Relaxed structures from a DFT study of interstitial H near the interface of amorphous SiO2 on amorphous InGaZnO4 (model 2)

They can include metastable forms and reference structures, such as a clean host or a free molecule. Learned potentials proposed many of the starting structures, and made any amorphous part.

A periodic cell (Ga20HIn20O150Si35Zn20, charge +1), relaxed in r2SCAN:
246
Lattice="11 0 0 0 11 0 0 0 26.7144" pbc="T T T"
O 4.769 3.214 0.018
In 0.012 9.061 0.04
In 8.459 5.85 0.12
O 3.532 9.077 0.122
Zn 9.056 1.2 0.248
O 7.021 1.512 0.206
Zn 10.776 3.545 0.616
O 7.259 4.018 0.59
O 6.725 6.951 0.73
O 6.817 9.522 0.906
Zn 5.917 0.206 0.958
O 9.77 10.572 0.992
Ga 2.571 10.53 1.087
Zn 2.699 7.581 1.226
O 9.749 7.825 1.266
Zn 2.399 2.557 1.738
O 3.992 6.259 1.691
O 4.258 0.059 1.785
O 9.603 2.442 1.819
O 1.473 9.189 1.812
O 1.077 4.09 2.021
O 9.139 5.363 2.111
O 1.657 0.854 2.152
Zn 10.751 6.612 2.349
In 8.517 9.269 2.253
Zn 10.607 0.74 2.45
In 7.952 3.48 2.602
In 5.768 6.678 2.579
O 3.537 3.319 3.036
O 1.529 6.853 2.956
In 2.873 5.258 3.176
O 6.669 2.049 3.398
O 7.514 7.68 3.441
Ga 4.629 10.284 3.452
Ga 1.683 8.612 3.628
O 9.002 10.844 3.553
O 6.814 5.111 3.658
O 3.594 8.774 3.694
In 0.106 3.608 3.789
Ga 8.548 6.034 3.842
O 6.431 10.232 3.76
Zn 4.883 2.419 4.031
Zn 1.992 0.824 4.215
O 0.246 1.647 4.28
Ga 7.435 0.708 4.438
O 9.212 4.112 4.419
O 4.501 6.277 4.408
O 10.113 6.814 4.426
O 3.924 0.643 4.482
O 0.991 10.025 4.63
O 1.592 4.652 5.091
Zn 6.957 8.728 5.098
Zn 10.15 0.12 5.158
Ga 5.793 5.19 5.339
Ga 3.791 7.747 5.422
O 4.64 3.671 5.628
O 1.867 7.791 5.561
O 8.7 1.388 5.671
O 5.077 9.061 5.954
Ga 2.835 3.613 6.091
In 0.287 6.359 6.106
O 6.751 6.82 6.126
O 8.373 9.6 6.113
O 6.229 0.998 6.259
O 2.494 1.79 6.309
In 9.102 3.312 6.434
O 7.087 4.29 6.421
In 4.344 0.129 6.519
Ga 1.177 9.467 6.464
O 0.044 10.942 6.944
O 4.105 6.681 6.992
O 9.607 5.371 7.091
Zn 7.92 0.45 7.3
Zn 6.201 2.735 7.259
O -0.001 2.997 7.33
Ga 7.82 5.867 7.301
O 2.752 9.917 7.296
Ga 0.983 1.441 7.367
Zn 5.643 7.825 7.46
O 10.959 8.327 7.492
Ga 9.166 8.901 7.569
O 2.796 4.129 7.887
O 8.087 2.352 8.135
O 1.21 6.173 8.157
Ga 3.103 6.014 8.324
Zn 0.767 4.287 8.492
O 8.372 7.476 8.464
O 4.504 0.622 8.638
O 8.487 10.191 8.78
Zn 3.427 2.515 8.909
O 5.423 3.055 9.015
O 7.216 5.351 9.021
O 1.748 1.457 9.056
O 5.508 8.736 9.07
In 3.627 9.741 9.189
Ga 0.761 7.786 9.257
O 2.699 7.77 9.596
Ga 8.652 2.74 9.818
O 4.228 5.717 9.782
Ga 8.804 6.118 9.808
Ga 5.735 4.65 9.863
Zn 9.995 10.595 9.989
O 10.015 1.539 10.092
O 0.59 9.497 10.102
In 7.236 8.913 10.179
O 9.388 4.392 10.321
O 10.564 6.875 10.401
In 5.283 1.314 10.522
Ga 0.746 2.036 10.464
O 1.196 3.893 10.46
O 3.726 2.674 10.968
O 7.405 2.096 11.093
Ga 3.801 7.061 11.092
O 3.573 10.652 11.098
O 8.068 7.113 11.213
O 6.225 10.53 11.287
Zn 10.909 5.034 11.408
O 8.902 9.707 11.492
Ga 2.795 4.021 11.702
O 6.052 4.709 11.677
O 5.433 7.755 11.802
In 1.654 10.108 11.823
O 0.805 1.017 11.964
In 7.824 0.386 12.292
O 3.112 5.753 12.258
In 9.777 7.882 12.327
O 2.851 8.375 12.347
In 4.68 9.578 12.578
Zn 6.809 3.285 12.692
In 6.827 6.318 12.717
O 0.048 6.098 13.009
O 1.736 3.586 13.106
Zn 1.803 7.013 13.201
O 6.057 1.677 13.338
O 0.285 8.984 13.35
O 7.956 4.498 13.745
H 4.422 5.94 13.771
In 1.016 1.766 13.885
O 8.294 7.369 13.884
O 10.241 3.105 14.04
O 1.97 10.822 13.994
O 8.368 0.204 14.172
O 5.236 6.21 14.251
O 5.093 10.479 14.312
Si 5.309 1.029 14.641
In 0.754 4.718 14.592
Si 0.838 9.862 14.628
Si 8.979 3.791 14.782
O 3.882 1.821 14.896
O 1.835 6.43 15.2
O 10.75 10.949 15.189
Si 8.04 7.828 15.424
O 3.784 8.098 15.422
Si 9.149 10.666 15.43
O 6.445 8.14 15.517
O 1.578 2.985 15.592
Si 5.127 7.233 15.578
O 9.002 9.079 15.7
O 8.149 2.857 15.775
O 9.858 4.867 15.808
O 1.31 8.927 15.84
O 6.144 1.223 16.038
Si 3.121 2.692 16.028
Si 2.334 7.706 16.084
O 3.963 4.067 16.22
O 8.312 6.728 16.575
O 8.635 0.438 16.738
Si 7.563 1.644 16.679
O 5.066 6.339 16.896
Si 9.319 5.635 17.2
O 2.965 1.888 17.408
Si 4.69 4.858 17.427
O 2.543 7.524 17.655
O 6.054 4.194 17.894
O 8.599 4.565 18.135
O 10.478 6.319 18.089
O 7.489 2.138 18.212
O 0.654 0.803 18.347
Si 1.957 1.775 18.656
Si 7.359 3.675 18.672
O 3.689 4.89 18.672
O 1.389 3.201 19.173
Si 2.558 7.94 19.227
O 9.871 9.775 19.262
O 2.98 9.473 19.474
Si 10.823 0.08 19.555
Si 10.818 6.586 19.687
O 2.909 1.107 19.782
O 1.091 7.564 19.767
O 3.614 7.068 20.061
Si 3.786 5.475 20.184
O 9.881 1.159 20.333
O 7.299 3.801 20.262
O 0.094 5.145 20.391
O 9.653 7.436 20.438
Si 2.572 10.688 20.476
Si 1.231 3.987 20.59
Si 9.276 9.009 20.613
O 0.973 10.611 20.609
O 5.219 5.262 20.827
O 2.607 4.742 21
O 7.686 9.082 20.97
Si 6.436 4.444 21.472
O 0.955 2.865 21.725
Si 9.382 0.618 21.791
O 9.827 10.007 21.826
O 7.762 0.571 21.898
O 3.229 10.687 21.923
Si 7.226 10.048 22.225
O 5.806 3.231 22.319
O 7.309 5.466 22.329
O 5.635 9.916 22.31
O 10.046 1.536 22.935
Si 4.391 10.648 23.024
Si 0.472 2.285 23.155
O 9.632 5.031 23.407
O 8.796 7.437 23.362
O 4.908 1.086 23.545
Si 8.265 5.907 23.553
Si 5.301 2.635 23.707
O 7.842 9.769 23.707
O 1.396 1.248 24.021
O 3.943 3.376 24.244
O 0.494 3.511 24.191
O 0.963 6.03 24.291
O 3.807 9.855 24.291
Si 8.875 8.703 24.372
Si 10.796 4.918 24.496
O 6.468 2.888 24.814
O 3.265 7.309 24.841
O 10.322 9.199 24.816
O 7.596 5.674 24.974
Si 2.067 6.38 25.419
O 5.603 8.401 25.437
Si 4.006 8.664 25.352
Si 1.215 1.288 25.649
Si 3.466 3.542 25.774
O 8.178 8.237 25.79
O 2.73 4.962 25.977
O 10.265 4.925 26.052
O 10.801 1.868 26.189
O 2.395 2.362 26.284
O 1.535 10.826 26.259
Si 6.387 2.971 26.435
Si 6.753 8.299 26.539
O 1.315 7.18 26.607

A periodic cell (Ga20HIn20O150Si35Zn20, charge -1), relaxed in r2SCAN:
246
Lattice="11 0 0 0 11 0 0 0 26.7144" pbc="T T T"
In 8.398 5.771 0.093
In 0 9.031 0.081
Zn 9.033 1.152 0.243
O 6.992 1.436 0.168
O 3.528 9.047 0.165
O 7.253 3.941 0.541
Zn 10.728 3.511 0.627
O 6.711 6.902 0.747
O 6.816 9.483 0.911
Zn 5.92 0.176 1.048
O 9.754 10.543 1.003
Ga 2.55 10.518 1.121
Zn 2.665 7.558 1.254
O 9.738 7.811 1.307
Zn 2.357 2.544 1.737
O 3.964 6.234 1.686
O 4.234 0.039 1.815
O 9.535 2.402 1.785
O 1.439 9.175 1.819
O 1.021 4.064 2.024
O 9.079 5.323 2.092
O 1.631 0.845 2.167
In 8.496 9.23 2.285
Zn 10.704 6.554 2.368
Zn 10.567 0.728 2.462
In 7.895 3.428 2.598
In 5.722 6.657 2.598
O 3.559 3.33 2.942
O 1.493 6.83 2.933
In 2.843 5.238 3.193
O 6.598 1.988 3.361
O 7.473 7.636 3.458
Ga 4.563 10.252 3.489
O 8.935 10.825 3.547
O 6.751 5.062 3.638
Ga 1.621 8.583 3.649
O 3.528 8.745 3.7
O 6.37 10.189 3.748
In 0.064 3.615 3.814
Ga 8.492 5.975 3.841
Zn 4.812 2.388 4.026
O 0.154 1.637 4.243
Zn 1.914 0.833 4.297
O 9.14 4.064 4.399
O 4.437 6.255 4.41
O 10.073 6.729 4.417
O 3.861 0.621 4.508
Ga 7.354 0.669 4.458
O 0.916 10.014 4.621
O 1.547 4.646 5.067
Zn 6.895 8.678 5.122
Zn 10.075 0.086 5.162
Ga 5.726 5.138 5.33
Ga 3.713 7.713 5.452
O 1.786 7.774 5.539
O 4.553 3.646 5.585
O 8.638 1.355 5.66
O 5.031 9.012 5.939
Ga 2.757 3.625 6.138
In 0.23 6.341 6.144
O 6.645 6.731 6.108
O 8.324 9.571 6.091
O 6.187 0.958 6.226
O 2.337 1.812 6.26
In 9.038 3.259 6.431
O 7.034 4.222 6.397
In 4.318 0.061 6.527
Ga 1.089 9.483 6.473
O 10.986 10.976 6.926
O 3.973 6.672 7.017
O 9.542 5.314 7.086
Zn 7.875 0.4 7.316
Zn 6.156 2.687 7.271
Ga 7.737 5.802 7.311
O 2.698 9.874 7.26
Ga 0.879 1.493 7.415
O 10.896 3.041 7.425
O 10.865 8.323 7.437
Zn 5.569 7.742 7.481
Ga 9.042 8.848 7.592
O 2.796 4.126 7.895
O 8.035 2.284 8.133
O 1.056 6.096 8.184
O 8.2 7.399 8.341
Ga 2.961 5.975 8.362
O 4.412 0.637 8.577
Zn 0.056 4.481 8.744
O 8.366 10.13 8.789
Zn 3.336 2.509 8.856
O 5.386 3.078 8.987
O 7.191 5.246 9.042
O 5.429 8.782 9.002
O 1.668 1.429 9.075
Ga 0.644 7.827 9.239
In 3.545 9.721 9.185
O 2.556 7.757 9.537
Ga 8.589 2.698 9.824
O 4.177 5.79 9.782
Ga 8.699 6.18 9.821
Ga 5.649 4.665 9.894
O 0.472 9.584 10.033
O 9.959 1.506 10.127
O 9.477 4.386 10.149
Zn 9.786 10.571 10.074
O 10.312 7.069 10.233
In 6.979 8.934 10.344
In 5.271 1.364 10.43
Ga 0.684 1.984 10.503
O 3.661 2.639 10.832
O 1.018 3.817 10.782
O 7.344 2.15 11.099
Ga 3.685 7.08 11.138
O 3.498 10.577 11.07
O 7.865 7.118 11.186
O 6.088 10.65 11.271
Ga 2.716 3.919 11.645
O 8.692 9.738 11.556
O 5.914 4.755 11.704
In 1.567 10.118 11.724
O 5.304 7.905 11.809
Zn 10.565 4.696 11.909
O 0.894 1.107 12.083
O 2.928 5.684 12.187
In 9.624 7.957 12.293
O 2.7 8.263 12.283
In 7.549 0.375 12.515
Zn 6.956 3.428 12.627
O 10.768 6.322 12.843
In 6.67 6.413 12.795
In 4.368 9.606 12.829
Zn 1.447 7.073 13.217
O 0.329 9.073 13.301
O 2.567 3.422 13.415
O 8.131 4.77 13.438
O 6.156 1.948 13.493
O 10.376 3.529 13.626
O 9.017 0.794 13.802
O 2.464 10.532 13.754
In 0.933 2.112 13.877
O 8.135 7.612 13.854
O 5.708 10.569 14.076
In 3.42 5.096 14.264
O 5.156 6.221 14.251
Si 1.18 9.875 14.472
Si 9.181 4.181 14.551
Si 5.627 1.053 14.739
O 0.192 0.087 14.971
Si 9.544 0.033 15.1
O 2.137 6.52 15.08
O 4.144 1.479 15.239
O 8.981 9.553 15.259
O 8.315 3.1 15.398
Si 8.101 8.198 15.378
O 4.159 8.145 15.52
O 1.625 2.426 15.731
O 9.796 5.146 15.72
Si 5.552 7.072 15.696
O 1.577 8.96 15.719
H 6.797 6.159 15.784
O 6.549 8.416 15.78
O 6.618 1.217 16.026
Si 2.667 7.782 16.003
Si 3.15 2.372 16.133
O 3.84 3.93 16.153
O 9.212 0.853 16.449
Si 8.01 1.928 16.458
O 8.862 7.393 16.559
O 4.804 6.235 16.942
Si 9.359 5.954 17.062
Si 4.598 4.73 17.411
O 2.55 7.585 17.6
O 3.159 1.899 17.669
O 5.941 3.953 17.779
O 8.255 5.154 17.943
O 8.005 2.499 17.97
O 10.558 6.229 18.129
O 0.745 0.762 18.422
Si 7.399 3.903 18.477
O 3.653 4.701 18.705
Si 2.018 1.751 18.791
Si 2.592 7.914 19.165
O 1.389 3.164 19.262
O 9.859 9.774 19.277
O 3.017 9.44 19.498
Si 10.858 0.04 19.581
Si 10.862 6.559 19.686
O 1.15 7.524 19.776
O 2.883 1.073 19.988
O 3.656 7.003 19.956
O 7.319 3.897 20.092
Si 3.783 5.418 20.155
O 9.933 1.127 20.376
O 9.703 7.425 20.449
O 0.104 5.141 20.465
Si 2.562 10.592 20.544
Si 1.235 3.988 20.646
Si 9.293 8.98 20.62
O 0.963 10.49 20.646
O 5.216 5.239 20.817
O 2.617 4.745 21.046
O 7.701 9.038 20.989
Si 6.487 4.444 21.369
Si 9.398 0.582 21.814
O 0.955 2.871 21.787
O 7.774 0.531 21.916
O 9.823 9.97 21.858
O 3.194 10.492 22.002
O 7.364 5.454 22.248
Si 7.244 10.004 22.241
O 5.91 3.218 22.254
O 5.653 9.871 22.337
O 10.037 1.509 22.969
Si 4.404 10.609 23.038
Si 0.461 2.265 23.191
O 4.888 1.1 23.41
O 9.636 4.982 23.409
O 8.819 7.395 23.375
Si 8.269 5.866 23.519
Si 5.333 2.628 23.622
O 7.845 9.722 23.731
O 1.389 1.216 24.031
O 3.981 3.374 24.187
O 0.487 3.48 24.243
O 0.951 6.008 24.293
Si 8.877 8.654 24.394
O 3.891 9.916 24.394
Si 10.79 4.894 24.51
O 6.484 2.812 24.762
O 3.227 7.351 24.82
O 7.562 5.619 24.921
O 10.315 9.159 24.852
Si 2.066 6.376 25.407
Si 4.008 8.662 25.393
O 5.591 8.328 25.466
Si 1.22 1.267 25.661
Si 3.48 3.523 25.718
O 8.168 8.164 25.8
O 2.768 4.959 25.919
O 10.239 4.908 26.057
O 10.8 1.831 26.203
O 2.396 2.362 26.249
O 1.55 10.809 26.27
Si 6.382 2.896 26.383
O 1.309 7.147 26.606
Si 6.748 8.251 26.561
O 4.776 3.173 26.671

A periodic cell (Ga20HIn20O150Si35Zn20, charge -1), relaxed in r2SCAN:
246
Lattice="11 0 0 0 11 0 0 0 26.7144" pbc="T T T"
In 8.381 5.755 0.096
In 10.975 9.024 0.075
Zn 9.007 1.148 0.245
O 6.966 1.433 0.182
O 3.508 9.044 0.161
Zn 10.716 3.498 0.628
O 7.22 3.935 0.558
O 6.701 6.893 0.755
O 6.797 9.469 0.916
Zn 5.886 0.15 1.012
O 9.732 10.539 1.004
Ga 2.526 10.512 1.116
Zn 2.651 7.556 1.257
O 9.724 7.81 1.317
Zn 2.334 2.537 1.747
O 3.953 6.237 1.699
O 4.213 0.035 1.809
O 9.521 2.396 1.792
O 1.428 9.167 1.828
O 1.004 4.063 2.028
O 9.066 5.32 2.1
O 1.612 0.835 2.173
In 8.482 9.23 2.288
Zn 10.697 6.553 2.367
Zn 10.552 0.724 2.462
In 7.887 3.429 2.606
In 5.715 6.656 2.606
O 1.483 6.826 2.948
O 3.524 3.319 2.97
In 2.836 5.239 3.203
O 6.592 1.997 3.382
O 7.464 7.638 3.467
Ga 4.556 10.256 3.482
O 8.931 10.822 3.555
O 6.745 5.063 3.651
Ga 1.62 8.582 3.655
O 3.527 8.749 3.716
In 0.058 3.615 3.82
Ga 8.486 5.978 3.848
O 6.362 10.19 3.759
Zn 4.806 2.394 4.034
Zn 1.911 0.831 4.29
O 0.154 1.64 4.255
O 9.137 4.065 4.411
O 4.432 6.256 4.421
O 10.067 6.729 4.428
O 3.857 0.622 4.507
Ga 7.351 0.67 4.46
O 0.912 10.013 4.628
O 1.539 4.646 5.085
Zn 6.886 8.68 5.128
Zn 10.079 0.093 5.166
Ga 5.723 5.138 5.342
Ga 3.716 7.715 5.465
O 1.789 7.775 5.55
O 4.552 3.649 5.595
O 8.637 1.354 5.663
O 5.033 9.013 5.966
Ga 2.757 3.625 6.149
In 0.234 6.336 6.144
O 6.644 6.727 6.12
O 8.316 9.57 6.101
O 6.186 0.959 6.236
O 2.351 1.808 6.276
In 9.045 3.257 6.436
O 7.034 4.217 6.41
In 4.312 0.071 6.527
Ga 1.087 9.484 6.475
O 10.988 10.979 6.938
O 3.984 6.671 7.03
O 9.543 5.313 7.107
Zn 7.879 0.392 7.311
Zn 6.167 2.68 7.286
Ga 7.732 5.791 7.322
O 2.695 9.881 7.264
Ga 0.89 1.491 7.425
O 10.905 3.039 7.431
O 10.866 8.321 7.438
Zn 5.577 7.745 7.5
Ga 9.042 8.835 7.591
O 2.806 4.123 7.909
O 8.054 2.274 8.138
O 1.069 6.096 8.184
O 8.184 7.398 8.345
Ga 2.977 5.97 8.375
O 4.433 0.621 8.589
Zn 0.071 4.482 8.742
O 8.38 10.125 8.793
Zn 3.356 2.509 8.87
O 5.405 3.064 9.007
O 1.684 1.435 9.086
O 7.202 5.229 9.064
O 5.426 8.749 9.052
Ga 0.668 7.825 9.228
In 3.544 9.716 9.182
O 2.58 7.742 9.533
Ga 8.613 2.697 9.822
O 4.195 5.769 9.803
Ga 8.718 6.172 9.812
Ga 5.668 4.642 9.932
O 0.525 9.59 10.022
Zn 9.835 10.568 10.038
O 9.983 1.507 10.152
O 9.503 4.383 10.151
O 10.313 7.098 10.206
In 7.02 8.933 10.339
In 5.278 1.342 10.451
Ga 0.712 1.992 10.522
O 3.687 2.643 10.846
O 1.05 3.826 10.799
O 7.36 2.15 11.091
Ga 3.735 7.079 11.139
O 3.518 10.601 11.062
O 7.885 7.112 11.175
O 6.113 10.629 11.322
O 8.74 9.739 11.532
Ga 2.743 3.924 11.661
In 1.588 10.125 11.737
O 5.925 4.732 11.755
Zn 10.56 4.655 11.936
O 5.337 7.871 11.867
O 0.949 1.119 12.101
O 3.017 5.686 12.233
In 9.667 7.946 12.261
O 2.734 8.271 12.258
In 7.648 0.397 12.467
Zn 6.984 3.39 12.674
O 10.823 6.316 12.79
In 6.733 6.391 12.803
In 4.411 9.639 12.78
Zn 1.496 7.047 13.175
O 0.335 9.063 13.286
O 2.605 3.425 13.428
O 8.156 4.746 13.449
O 6.189 1.851 13.465
O 10.38 3.508 13.614
O 9.099 0.892 13.744
O 8.193 7.575 13.82
O 2.472 10.49 13.782
In 0.946 2.129 13.9
O 5.649 10.492 14.177
In 3.502 5.071 14.274
O 5.311 6.207 14.411
Si 1.164 9.859 14.473
Si 9.214 4.176 14.594
Si 5.642 1.008 14.751
O 0.186 0.074 14.965
Si 9.535 0.08 15.05
O 2.209 6.517 15.045
O 8.802 9.666 15.09
O 4.18 1.526 15.231
Si 8.216 8.177 15.336
O 8.306 3.093 15.412
O 4.078 8.234 15.582
O 1.672 2.463 15.737
O 9.929 5.078 15.73
Si 5.359 7.227 15.713
O 1.49 8.933 15.741
O 6.649 8.156 15.808
O 6.638 1.188 16.026
Si 2.569 7.772 16.029
Si 3.195 2.406 16.145
O 3.92 3.971 16.164
H 7.75 5.773 16.198
O 9.231 0.858 16.423
Si 8.016 1.922 16.478
O 9.152 7.55 16.462
Si 9.129 5.93 16.947
O 5.057 6.245 16.964
Si 4.704 4.746 17.432
O 2.588 7.511 17.604
O 3.192 1.921 17.675
O 6.004 3.937 17.832
O 8 2.423 18.006
O 10.447 6.255 18.033
O 8.408 5.054 18.227
O 0.757 0.761 18.407
Si 7.457 3.836 18.578
O 3.688 4.784 18.664
Si 2.031 1.75 18.781
O 1.405 3.159 19.246
Si 2.537 7.889 19.174
O 9.848 9.788 19.254
O 2.962 9.426 19.459
Si 10.85 0.048 19.561
Si 10.772 6.536 19.564
O 1.081 7.503 19.706
O 2.894 1.055 19.97
O 3.611 7.021 20
O 7.263 3.729 20.183
Si 3.778 5.434 20.153
O 9.926 1.135 20.359
O 0.08 5.142 20.399
O 9.665 7.422 20.412
Si 2.545 10.579 20.523
Si 1.208 4.005 20.613
Si 9.277 8.975 20.587
O 0.947 10.506 20.641
O 5.219 5.242 20.794
O 2.609 4.735 21.012
O 7.683 9.053 20.965
Si 6.441 4.396 21.396
Si 9.392 0.58 21.794
O 0.936 2.897 21.777
O 9.805 9.966 21.833
O 7.769 0.539 21.913
O 3.186 10.462 21.977
Si 7.241 10.01 22.227
O 5.793 3.217 22.29
O 7.326 5.403 22.272
O 5.648 9.883 22.336
O 10.037 1.501 22.953
Si 4.38 10.587 23.031
Si 0.454 2.269 23.174
O 9.612 4.967 23.419
O 8.778 7.373 23.372
O 4.827 1.077 23.452
Si 8.24 5.842 23.524
Si 5.26 2.609 23.657
O 7.837 9.715 23.719
O 1.378 1.219 24.03
O 3.913 3.355 24.227
O 0.472 3.47 24.246
O 0.928 5.998 24.309
Si 8.857 8.637 24.383
O 3.857 9.867 24.369
Si 10.769 4.88 24.515
O 6.423 2.804 24.785
O 3.215 7.313 24.846
O 10.3 9.13 24.844
O 7.54 5.602 24.934
Si 2.036 6.359 25.429
Si 3.987 8.638 25.392
O 5.573 8.316 25.473
Si 1.187 1.258 25.657
Si 3.435 3.511 25.758
O 8.152 8.159 25.799
O 2.72 4.943 25.967
O 10.221 4.894 26.065
O 10.767 1.819 26.2
O 2.356 2.345 26.281
O 1.516 10.799 26.27
Si 6.343 2.892 26.404
O 1.282 7.144 26.623
Si 6.735 8.238 26.561
O 4.737 3.164 26.708

A periodic cell (Ga20HIn20O150Si35Zn20, charge -1), relaxed in r2SCAN:
246
Lattice="11 0 0 0 11 0 0 0 26.7144" pbc="T T T"
In 10.987 9.04 0.038
In 8.441 5.861 0.141
O 3.492 9.058 0.108
Zn 9.024 1.168 0.241
O 6.991 1.494 0.177
Zn 10.731 3.523 0.632
O 7.226 4.013 0.573
O 6.688 6.959 0.713
O 6.804 9.536 0.896
O 9.747 10.542 0.977
Zn 5.927 0.238 1.068
Ga 2.539 10.518 1.088
Zn 2.662 7.565 1.237
O 9.707 7.779 1.226
O 3.966 6.246 1.674
O 4.225 0.032 1.785
O 9.538 2.406 1.774
Zn 2.351 2.54 1.777
O 1.433 9.173 1.796
O 1.03 4.056 2.026
O 1.62 0.834 2.137
O 9.103 5.335 2.104
In 8.494 9.243 2.259
Zn 10.707 6.593 2.366
Zn 10.562 0.737 2.458
In 7.917 3.457 2.601
In 5.733 6.673 2.579
O 1.502 6.84 2.925
O 3.57 3.332 2.96
In 2.857 5.248 3.184
O 6.624 1.996 3.337
O 7.491 7.659 3.426
Ga 4.59 10.257 3.463
O 8.966 10.836 3.535
O 6.771 5.091 3.645
Ga 1.647 8.592 3.63
O 3.558 8.748 3.668
O 6.4 10.212 3.73
In 0.093 3.622 3.843
Ga 8.51 6.002 3.851
Zn 4.849 2.401 4.02
Zn 1.947 0.81 4.243
O 0.198 1.635 4.246
Ga 7.387 0.693 4.446
O 9.16 4.095 4.403
O 4.468 6.268 4.405
O 10.086 6.793 4.397
O 3.89 0.631 4.471
O 0.949 10.015 4.616
O 1.6 4.651 5.07
Zn 6.932 8.71 5.095
Zn 10.101 0.1 5.159
Ga 5.757 5.18 5.339
Ga 3.759 7.734 5.427
O 1.84 7.786 5.535
O 4.611 3.651 5.606
O 8.669 1.391 5.655
O 5.048 9.052 5.929
Ga 2.813 3.602 6.1
In 0.248 6.364 6.114
O 6.716 6.817 6.111
O 8.362 9.594 6.079
O 6.207 0.988 6.222
O 2.441 1.779 6.268
In 9.066 3.313 6.441
O 7.047 4.287 6.423
In 4.317 0.121 6.519
Ga 1.145 9.464 6.461
O 0.015 10.943 6.934
O 4.08 6.672 6.998
O 9.561 5.368 7.072
Zn 7.894 0.461 7.3
Zn 6.167 2.724 7.258
O 10.987 3.01 7.296
Ga 7.78 5.872 7.304
O 2.726 9.898 7.282
Ga 0.952 1.442 7.366
Zn 5.612 7.83 7.464
O 10.93 8.317 7.468
Ga 9.139 8.902 7.554
O 2.777 4.123 7.887
O 8.054 2.352 8.134
O 1.182 6.17 8.153
Ga 3.075 6.014 8.342
Zn 0.741 4.287 8.491
O 8.342 7.479 8.451
O 4.482 0.619 8.621
O 8.469 10.201 8.758
Zn 3.42 2.52 8.925
O 1.742 1.461 9.04
O 5.406 3.053 9.016
O 7.169 5.372 9.026
O 5.473 8.744 9.073
In 3.582 9.744 9.196
Ga 0.738 7.786 9.257
O 2.676 7.747 9.606
Ga 8.636 2.734 9.823
O 4.179 5.686 9.816
Ga 8.764 6.129 9.812
Ga 5.707 4.644 9.876
O 10.025 1.549 10.028
Zn 9.988 10.601 9.969
O 0.6 9.512 10.069
In 7.219 8.934 10.17
O 9.356 4.399 10.31
O 10.533 6.883 10.399
In 5.271 1.296 10.522
Ga 0.742 2.04 10.452
O 1.183 3.902 10.463
O 3.707 2.678 10.981
O 7.419 2.089 11.124
Ga 3.766 7.063 11.11
O 3.554 10.669 11.109
O 8.032 7.119 11.227
O 6.232 10.522 11.323
Zn 10.883 5.054 11.377
O 8.928 9.72 11.484
Ga 2.787 4.045 11.697
O 6.028 4.699 11.694
O 5.394 7.738 11.83
In 1.628 10.106 11.826
O 0.775 1.014 11.954
In 7.852 0.376 12.333
O 3.093 5.768 12.307
In 9.74 7.889 12.334
O 2.822 8.396 12.367
In 4.68 9.588 12.572
Zn 6.792 3.268 12.682
In 6.784 6.32 12.725
O 0.011 6.087 13.011
O 1.735 3.595 13.115
Zn 1.746 7.045 13.199
O 6.085 1.663 13.403
O 0.276 8.949 13.398
O 7.905 4.459 13.811
H 4.358 5.969 13.754
In 0.994 1.79 13.859
O 8.26 7.331 13.933
O 10.205 3.069 14.03
O 1.872 10.866 14.064
O 8.142 10.833 14.233
O 5.165 6.205 14.275
O 4.972 10.487 14.344
In 0.723 4.732 14.564
Si 5.264 1.024 14.654
Si 0.76 9.869 14.667
Si 8.951 3.735 14.799
O 3.847 1.855 14.877
O 1.774 6.455 15.222
O 10.598 10.877 15.213
Si 7.989 7.74 15.477
O 3.739 8.114 15.464
Si 9.028 10.509 15.495
O 1.538 3.015 15.608
Si 5.069 7.227 15.592
O 6.404 8.11 15.565
O 8.17 2.755 15.799
O 9.838 4.803 15.835
O 8.978 8.935 15.886
O 1.272 8.964 15.897
Si 3.081 2.704 16.013
O 6.062 1.221 16.08
Si 2.28 7.723 16.097
O 3.938 4.064 16.243
O 8.201 6.588 16.604
Si 7.502 1.583 16.698
O 8.516 0.333 16.779
O 4.998 6.347 16.926
Si 9.282 5.562 17.211
O 2.932 1.875 17.387
Si 4.68 4.851 17.432
O 2.486 7.504 17.672
O 6.077 4.22 17.86
O 10.422 6.304 18.091
O 7.424 2.097 18.231
O 8.63 4.474 18.183
O 0.621 0.79 18.338
Si 1.928 1.763 18.631
Si 7.335 3.64 18.672
O 3.711 4.836 18.708
O 1.36 3.187 19.162
Si 2.511 7.918 19.234
O 9.85 9.755 19.257
Si 10.792 0.069 19.544
O 2.94 9.449 19.492
Si 10.773 6.566 19.682
O 2.879 1.091 19.758
O 1.045 7.546 19.785
O 3.567 7.043 20.066
Si 3.758 5.454 20.203
O 9.841 1.144 20.316
O 7.231 3.784 20.259
O 0.057 5.124 20.385
O 9.61 7.419 20.437
Si 2.54 10.684 20.471
Si 1.194 3.966 20.581
Si 9.243 8.995 20.604
O 0.94 10.614 20.608
O 5.175 5.273 20.891
O 2.566 4.721 21.002
O 7.652 9.075 20.953
Si 6.397 4.423 21.487
O 0.917 2.834 21.706
Si 9.345 0.607 21.776
O 9.793 9.997 21.813
O 7.724 0.562 21.873
O 3.206 10.702 21.912
Si 7.192 10.039 22.212
O 5.766 3.195 22.311
O 7.292 5.425 22.341
O 5.601 9.903 22.295
O 10.005 1.526 22.918
Si 4.36 10.633 23.023
Si 0.438 2.266 23.146
O 8.745 7.436 23.34
O 9.624 5.042 23.398
O 4.89 1.059 23.557
Si 8.248 5.898 23.558
Si 5.272 2.615 23.711
O 7.82 9.772 23.686
O 1.357 1.224 24.002
O 3.91 3.354 24.232
O 0.467 3.5 24.163
O 0.956 6.009 24.277
O 3.759 9.82 24.264
Si 8.843 8.697 24.363
Si 10.781 4.908 24.497
O 6.448 2.886 24.799
O 3.26 7.282 24.827
O 10.298 9.172 24.796
O 7.592 5.67 24.981
Si 3.978 8.648 25.349
Si 2.055 6.362 25.413
O 5.579 8.418 25.423
Si 1.184 1.269 25.64
Si 3.435 3.515 25.769
O 8.138 8.247 25.771
O 2.71 4.941 25.962
O 10.245 4.906 26.042
O 10.767 1.85 26.157
O 1.512 10.807 26.24
O 2.363 2.34 26.255
Si 6.366 2.958 26.427
Si 6.722 8.314 26.538
O 1.298 7.17 26.584
O 4.745 3.188 26.708
